Relaxed structures: P2/c ZnWO4(010) on P21/c Ag2SiS3(001)

2 cells of ZnWO4(010) on 1 of Ag2SiS3(001), with [101] along [100]; the film is strained by +0.1% and −4.9% in the plane and +3.2% along its normal. The learned potential PET-MAD placed the film on the substrate, for up to three pairs of terminations. DFT then relaxed up to 6 Å on each side of the interface, with the rest of the substrate held and the rest of the film rigid, and the same atoms of each slab alone.

The interface (16 Ag, 64 O, 24 S, 8 Si, 16 W and 16 Zn atoms), relaxed in r2SCAN+rVV10:
144
Lattice="6.5875 0 0 0 6.6115 0 0 0 60.48" pbc="T T F"
Ag 4.303 3.221 7.472
S 6.163 1.689 7.632
S 2.569 4.848 7.606
Ag 0.416 3.919 8.473
S 3.099 1.187 9.263
Si 5.276 1.073 9.43
Si 3.235 5.642 9.425
S 5.388 5.536 9.699
Ag 1.721 2.577 10.847
S 5.896 2.011 11.201
S 2.267 4.996 11.181
Ag 4.195 3.529 12.339
Ag 0.806 0.223 12.37
S 2.739 1.676 13.466
S 5.68 5.317 13.518
Ag 3.27 5.88 13.998
S 6.185 2.176 14.958
Si 1.756 2.28 15.218
Si 6.295 4.332 15.255
S 1.866 4.436 15.515
Ag 4.781 0.731 16.475
S 2.371 1.294 16.955
S 5.312 4.935 17.007
Ag 3.855 3.083 18.134
Ag 0.658 6.388 18.103
S 5.789 1.629 19.23
S 2.142 4.6 19.282
Ag 6.32 4.037 19.762
S 2.647 1.13 20.723
Si 4.806 1.026 20.982
Si 2.757 5.585 21.02
S 4.916 5.482 21.279
Ag 1.243 2.574 22.239
S 5.421 2.011 22.719
S 1.774 4.982 22.771
Ag 0.318 0.223 23.898
Ag 3.708 3.529 23.867
S 2.253 1.679 25.023
S 5.197 5.321 25.027
Ag 2.774 5.869 25.478
S 5.709 2.201 26.491
Si 1.273 2.299 26.779
Si 5.807 4.358 26.786
S 1.387 4.457 27.038
Ag 4.214 0.675 27.831
S 1.949 1.384 28.534
S 4.754 4.911 28.511
Ag 0.13 6.414 28.913
O 6.495 1.291 30.967
O 3.73 1.716 30.96
O 3.169 4.61 30.981
O 0.398 5.035 30.952
Zn 1.824 1.552 31.386
Zn 5.074 4.794 31.391
W 5.101 1.506 32.066
W 1.788 4.831 32.064
O 1.5 3.05 32.6
O 5.388 3.287 32.598
O 4.802 6.34 32.594
O 2.087 6.61 32.587
O 6.423 1.394 33.77
O 3.766 1.636 33.757
O 3.119 4.703 33.762
O 0.465 4.945 33.764
W 0.151 3.169 34.28
W 3.444 6.475 34.274
Zn 3.445 3.168 35.022
Zn 0.151 6.474 35.031
O 2.085 0.185 35.387
O 1.513 2.855 35.391
O 5.376 3.488 35.39
O 4.803 6.159 35.388
O 6.443 1.206 36.825
O 3.739 1.831 36.823
O 3.149 4.512 36.825
O 0.445 5.136 36.823
Zn 1.798 1.515 37.173
Zn 5.092 4.821 37.173
W 5.09 1.517 37.953
W 1.796 4.823 37.953
O 1.474 3.039 38.449
O 4.767 6.345 38.449
O 5.409 3.301 38.455
O 2.115 6.607 38.455
O 6.415 1.388 39.633
O 3.764 1.649 39.63
O 3.121 4.694 39.633
O 0.471 4.955 39.63
W 0.149 3.171 40.131
W 3.443 6.476 40.131
Zn 3.445 3.169 40.911
Zn 0.151 6.475 40.911
O 2.091 0.179 41.261
O 1.503 2.858 41.257
O 5.385 3.485 41.261
O 4.797 6.164 41.257
O 6.443 1.206 42.697
O 3.739 1.831 42.695
O 3.149 4.512 42.697
O 0.445 5.136 42.695
Zn 1.798 1.515 43.045
Zn 5.092 4.821 43.045
W 5.09 1.517 43.825
W 1.796 4.823 43.825
O 1.474 3.039 44.321
O 5.409 3.301 44.327
O 4.767 6.345 44.321
O 2.115 6.607 44.327
O 6.415 1.388 45.505
O 3.764 1.649 45.502
O 3.121 4.694 45.505
O 0.471 4.955 45.502
W 0.149 3.171 46.003
W 3.443 6.476 46.003
Zn 3.445 3.169 46.783
Zn 0.151 6.475 46.783
O 2.091 0.179 47.133
O 1.503 2.858 47.129
O 5.385 3.485 47.133
O 4.797 6.164 47.129
O 6.453 1.197 48.559
O 3.726 1.836 48.559
O 3.16 4.503 48.559
O 0.433 5.141 48.559
Zn 1.796 1.513 48.939
Zn 5.09 4.819 48.939
W 5.09 1.516 49.666
W 1.796 4.822 49.666
O 1.486 3.054 50.195
O 5.396 3.284 50.199
O 4.78 6.36 50.195
O 2.102 6.59 50.199
O 3.728 1.623 51.35
O 0.434 4.929 51.35
O 6.452 1.408 51.351
O 3.159 4.713 51.351
W 0.149 3.168 51.929
W 3.443 6.474 51.929
Zn 3.443 3.167 52.466
Zn 0.149 6.473 52.466
O 2.033 0.043 53.006
O 1.558 2.989 53.004
O 5.327 3.348 53.006
O 4.852 6.295 53.004

The strained slab of P2/c ZnWO4(010) alone (64 O, 16 W and 16 Zn atoms), relaxed in r2SCAN+rVV10:
96
Lattice="6.5875 0 0 0 6.6115 0 0 0 35.84" pbc="T T F"
O 6.5 1.333 6.895
O 3.689 1.709 6.894
O 3.206 4.638 6.895
O 0.395 5.014 6.894
Zn 1.801 1.521 7.428
Zn 5.095 4.827 7.428
W 5.094 1.521 7.973
W 1.8 4.826 7.973
O 1.514 3.063 8.549
O 5.38 3.284 8.549
O 4.808 6.369 8.549
O 2.086 6.59 8.549
O 6.429 1.404 9.694
O 3.757 1.637 9.694
O 3.136 4.71 9.694
O 0.464 4.943 9.694
W 0.153 3.174 10.224
W 3.447 6.479 10.224
Zn 3.447 3.173 10.956
Zn 0.153 6.479 10.956
O 2.084 0.184 11.335
O 1.516 2.858 11.334
O 5.378 3.49 11.335
O 4.809 6.164 11.334
O 6.446 1.21 12.766
O 3.742 1.834 12.764
O 3.152 4.516 12.766
O 0.448 5.14 12.764
Zn 1.8 1.519 13.115
Zn 5.094 4.824 13.115
W 5.092 1.521 13.895
W 1.799 4.827 13.895
O 2.118 -0.001 14.396
O 1.476 3.043 14.391
O 5.412 3.305 14.396
O 4.77 6.349 14.391
O 6.418 1.392 15.574
O 3.767 1.653 15.571
O 3.124 4.697 15.574
O 0.473 4.959 15.571
W 0.152 3.175 16.072
W 3.446 6.48 16.072
Zn 3.447 3.173 16.852
Zn 0.153 6.479 16.852
O 2.094 0.183 17.202
O 1.506 2.862 17.198
O 5.388 3.489 17.202
O 4.8 6.168 17.198
O 6.446 1.21 18.638
O 3.742 1.834 18.636
O 3.152 4.516 18.638
O 0.448 5.14 18.636
Zn 1.8 1.519 18.987
Zn 5.094 4.824 18.987
W 5.092 1.521 19.767
W 1.799 4.827 19.767
O 2.118 -0.001 20.268
O 1.476 3.043 20.263
O 5.412 3.305 20.268
O 4.77 6.349 20.263
O 6.418 1.392 21.446
O 3.767 1.653 21.443
O 3.124 4.697 21.446
O 0.473 4.959 21.443
W 0.152 3.175 21.944
W 3.446 6.48 21.944
Zn 3.447 3.173 22.724
Zn 0.153 6.479 22.724
O 2.094 0.183 23.074
O 1.506 2.862 23.07
O 5.388 3.489 23.074
O 4.8 6.168 23.07
O 6.456 1.201 24.5
O 3.729 1.84 24.5
O 3.162 4.506 24.5
O 0.435 5.145 24.5
Zn 1.799 1.517 24.881
Zn 5.093 4.823 24.881
W 5.093 1.52 25.607
W 1.799 4.825 25.607
O 1.489 3.058 26.136
O 5.399 3.288 26.14
O 4.783 6.363 26.136
O 2.105 6.594 26.14
O 6.455 1.411 27.293
O 3.73 1.627 27.291
O 3.161 4.717 27.293
O 0.437 4.933 27.291
W 0.151 3.172 27.87
W 3.445 6.478 27.87
Zn 3.445 3.171 28.407
Zn 0.151 6.477 28.407
O 2.036 0.046 28.947
O 1.561 2.993 28.945
O 5.33 3.352 28.947
O 4.855 6.299 28.945

The interface (16 Ag, 64 O, 24 S, 8 Si, 16 W and 16 Zn atoms), relaxed in r2SCAN+rVV10:
144
Lattice="6.5875 0 0 0 6.6115 0 0 0 60.48" pbc="T T F"
S 6.018 1.668 7.54
Ag 1.052 6.537 7.464
S 2.569 4.672 7.683
Ag 0.326 3.821 8.471
S 3.085 1.165 9.245
Si 5.247 1.034 9.38
Si 3.2 5.605 9.45
S 5.347 5.491 9.693
Ag 1.731 2.574 10.835
S 5.893 2.005 11.13
S 2.252 4.991 11.224
Ag 4.195 3.529 12.322
Ag 0.806 0.223 12.353
S 2.739 1.676 13.45
S 5.68 5.317 13.502
Ag 3.27 5.88 13.981
S 6.185 2.176 14.942
Si 1.756 2.28 15.201
Si 6.295 4.332 15.239
S 1.866 4.436 15.498
Ag 4.781 0.731 16.459
S 2.371 1.294 16.938
S 5.312 4.935 16.99
Ag 3.855 3.083 18.118
Ag 0.658 6.388 18.087
S 5.789 1.629 19.214
S 2.142 4.6 19.266
Ag 6.32 4.037 19.746
S 2.647 1.13 20.706
Si 4.806 1.026 20.965
Si 2.757 5.585 21.003
S 4.916 5.482 21.262
Ag 1.243 2.574 22.223
S 5.421 2.011 22.703
S 1.774 4.982 22.755
Ag 0.318 0.223 23.882
Ag 3.708 3.529 23.851
S 2.258 1.666 24.97
S 5.207 5.316 25.051
Ag 2.778 5.853 25.461
S 5.709 2.192 26.472
Si 1.277 2.259 26.734
Si 5.833 4.344 26.801
S 1.408 4.422 27.022
Ag 4.231 0.636 27.8
S 1.856 1.194 28.441
S 4.92 4.983 28.568
Ag 3.327 3.149 28.882
O 6.49 1.12 30.966
O 3.714 1.538 30.956
O 3.239 4.411 30.993
O 0.476 4.846 30.96
Zn 1.798 1.325 31.406
Zn 5.166 4.663 31.387
W 5.111 1.34 32.059
W 1.834 4.639 32.077
O 1.538 2.857 32.606
O 5.415 3.116 32.589
O 4.828 6.171 32.599
O 2.124 6.418 32.604
O 6.448 1.213 33.762
O 3.796 1.457 33.766
O 3.162 4.521 33.781
O 0.503 4.76 33.762
W 0.184 2.982 34.278
W 3.484 6.293 34.285
Zn 3.479 2.985 35.035
Zn 0.189 6.292 35.028
O 2.12 0.002 35.394
O 1.542 2.669 35.393
O 5.412 3.306 35.39
O 4.845 5.98 35.397
O 6.479 1.024 36.83
O 3.775 1.648 36.827
O 3.185 4.329 36.83
O 0.481 4.953 36.827
Zn 1.834 1.332 37.178
Zn 5.128 4.638 37.178
W 5.126 1.335 37.958
W 1.832 4.64 37.958
O 1.51 2.857 38.454
O 5.445 3.119 38.46
O 4.803 6.162 38.454
O 2.151 6.424 38.46
O 6.451 1.205 39.638
O 3.8 1.466 39.634
O 3.157 4.511 39.638
O 0.507 4.772 39.634
W 0.185 2.988 40.135
W 3.479 6.294 40.135
Zn 3.481 2.986 40.916
Zn 0.187 6.292 40.916
O 1.539 2.675 41.262
O 5.421 3.302 41.265
O 4.833 5.981 41.262
O 2.127 6.608 41.265
O 6.479 1.024 42.702
O 3.775 1.648 42.699
O 3.185 4.329 42.702
O 0.481 4.953 42.699
Zn 1.834 1.332 43.05
Zn 5.128 4.638 43.05
W 5.126 1.335 43.83
W 1.832 4.64 43.83
O 1.51 2.857 44.326
O 5.445 3.119 44.332
O 4.803 6.162 44.326
O 2.151 6.424 44.332
O 6.451 1.205 45.51
O 3.8 1.466 45.506
O 3.157 4.511 45.51
O 0.507 4.772 45.506
W 0.185 2.988 46.007
W 3.479 6.294 46.007
Zn 3.481 2.986 46.788
Zn 0.187 6.292 46.788
O 1.539 2.675 47.134
O 5.421 3.302 47.137
O 4.833 5.981 47.134
O 2.127 6.608 47.137
O 6.489 1.014 48.563
O 3.762 1.653 48.563
O 3.196 4.32 48.563
O 0.469 4.959 48.563
Zn 1.832 1.33 48.944
Zn 5.126 4.636 48.944
W 5.126 1.333 49.671
W 1.832 4.639 49.671
O 1.522 2.871 50.199
O 5.432 3.101 50.204
O 4.816 6.177 50.199
O 2.138 6.407 50.204
O 6.488 1.225 51.356
O 3.764 1.44 51.355
O 3.195 4.531 51.356
O 0.47 4.746 51.355
W 0.185 2.985 51.934
W 3.479 6.291 51.934
Zn 3.479 2.984 52.47
Zn 0.185 6.29 52.47
O 1.594 2.806 53.008
O 5.363 3.165 53.01
O 4.888 6.112 53.008
O 2.069 6.471 53.01
